Relaxed surfaces of Hg2CdTe2S (Cmc21)

Miller indices refer to the conventional cell with roughly a = 13.6 Å, b = 7.8 Å, c = 7.4 Å. A slab's termination, or an adsorbate's site, needn't be the most stable one. Unless it was free, the lattice is the bulk crystal's, which may come from another functional.

A (100) slab (4 Cd, 8 Hg, 4 S and 8 Te atoms), relaxed in r2SCAN+rVV10:
24
Lattice="7.3066 0 0 0 7.68 0 0 0 25.3565" pbc="T T F"
Te 6.483 1.44 6.937
Te 2.83 6.24 6.937
Hg 3.917 0.92 7.817
Hg 0.264 6.76 7.817
Cd 0.228 2.738 9.202
Cd 3.881 4.942 9.202
S 2.791 2.623 9.353
S 6.444 5.057 9.353
Te 6.411 1.305 11.414
Te 2.757 6.375 11.414
Hg 3.569 1.422 11.537
Hg 7.223 6.258 11.537
Hg 7.223 2.418 13.819
Hg 3.569 5.262 13.819
Te 2.757 2.535 13.943
Te 6.411 5.145 13.943
S 6.444 1.217 16.004
S 2.791 6.463 16.004
Cd 3.881 1.102 16.155
Cd 0.228 6.578 16.155
Hg 0.264 2.92 17.539
Hg 3.917 4.76 17.539
Te 2.83 2.4 18.42
Te 6.483 5.28 18.42

A (110) slab (4 Cd, 8 Hg, 4 S and 8 Te atoms), relaxed in r2SCAN+rVV10 with the first 8 atoms held:
24
Lattice="7.3066 0 0 0 7.7053 0 0 0 25.6416" pbc="T T F"
Cd 3.967 6.329 11.608
S 6.498 6.39 11.714
Hg 7.3 1.133 11.752
Te 2.825 1.208 11.793
Hg 7.3 5.191 13.848
Te 2.825 5.189 13.934
Te 6.478 2.517 14.069
Hg 3.647 2.515 14.155
Te 2.904 1.502 7.077
Te 6.55 6.198 7.187
Hg 0.325 0.915 7.839
Hg 3.996 6.85 7.979
Hg 3.573 2.69 9.514
Te 6.45 2.702 9.604
S 2.851 5.221 9.604
Cd 0.29 5.324 9.663
Te 6.487 6.516 16.2
S 2.853 1.302 16.303
Hg 3.627 6.478 16.324
Cd 0.306 1.402 16.437
Cd 4.166 2.914 17.723
Hg 0.36 4.607 17.87
S 6.501 2.491 18.416
Te 2.908 5.191 18.686

A (310) slab (6 Cd, 12 Hg, 6 S and 12 Te atoms), relaxed in r2SCAN+rVV10:
36
Lattice="7.3066 0 0 0 13.3168 0 0 0 23.6889" pbc="T T F"
Te 2.95 4.441 6.948
Te 2.926 13.308 7.055
S 2.822 9.036 7.258
Hg 0.418 4.466 7.914
Cd 0.549 9.088 8.139
Hg 0.438 13.203 8.102
Hg 3.398 6.822 8.297
Cd 3.856 11.021 8.43
Te 6.349 6.787 8.618
Hg 3.401 2.244 8.651
S 6.437 11.086 8.695
Te 6.363 2.209 8.798
Te 2.729 11.164 11.049
Te 2.768 6.579 11.089
S 2.781 2.303 11.164
Hg 7.175 11.126 11.232
Hg 7.252 6.536 11.306
Cd 0.241 2.412 11.375
Cd 3.894 4.29 12.314
Hg 3.598 0.167 12.383
S 6.434 4.399 12.525
Hg 3.521 8.894 12.457
Te 6.422 0.123 12.6
Te 6.382 8.855 12.64
Te 2.71 4.493 14.891
Hg 7.054 4.458 15.038
S 2.784 8.933 14.994
Te 2.696 13.232 15.071
Cd 0.203 8.998 15.259
Hg 7.051 13.197 15.392
Hg 4.091 6.816 15.587
Cd 4.203 10.931 15.55
Hg 4.072 2.236 15.774
S 6.475 10.983 16.431
Te 6.58 6.711 16.634
Te 6.603 2.261 16.74

A (010) slab (6 Cd, 12 Hg, 6 S and 12 Te atoms), relaxed in r2SCAN+rVV10:
36
Lattice="7.3066 0 0 0 13.3606 0 0 0 23.7427" pbc="T T F"
S 6.489 0 7.145
Te 6.573 4.567 7.102
Te 6.573 8.793 7.102
Cd 4.205 0 7.993
Hg 4.076 4.573 8.141
Hg 4.076 8.788 8.141
Hg 7.057 2.143 8.352
Hg 7.057 11.218 8.352
Te 2.688 2.218 8.699
Te 2.688 11.143 8.699
Cd 0.185 6.68 8.767
S 2.799 6.68 8.845
Te 6.421 2.172 11.146
S 6.427 6.68 11.099
Te 6.421 11.188 11.146
Cd 3.873 6.68 11.185
Hg 3.603 2.104 11.408
Hg 3.603 11.256 11.408
Hg 7.256 4.576 12.335
Hg 7.256 8.785 12.335
Cd 0.22 0 12.557
S 2.774 0 12.644
Te 2.768 4.508 12.597
Te 2.768 8.853 12.597
S 6.452 0 14.897
Cd 3.839 0 14.975
Te 6.341 4.463 15.043
Te 6.341 8.898 15.043
Hg 3.404 4.537 15.391
Hg 3.404 8.823 15.391
Hg 0.422 2.108 15.602
Hg 0.422 11.253 15.602
Cd 0.552 6.68 15.75
Te 2.92 2.113 16.641
S 2.836 6.68 16.597
Te 2.92 11.248 16.641
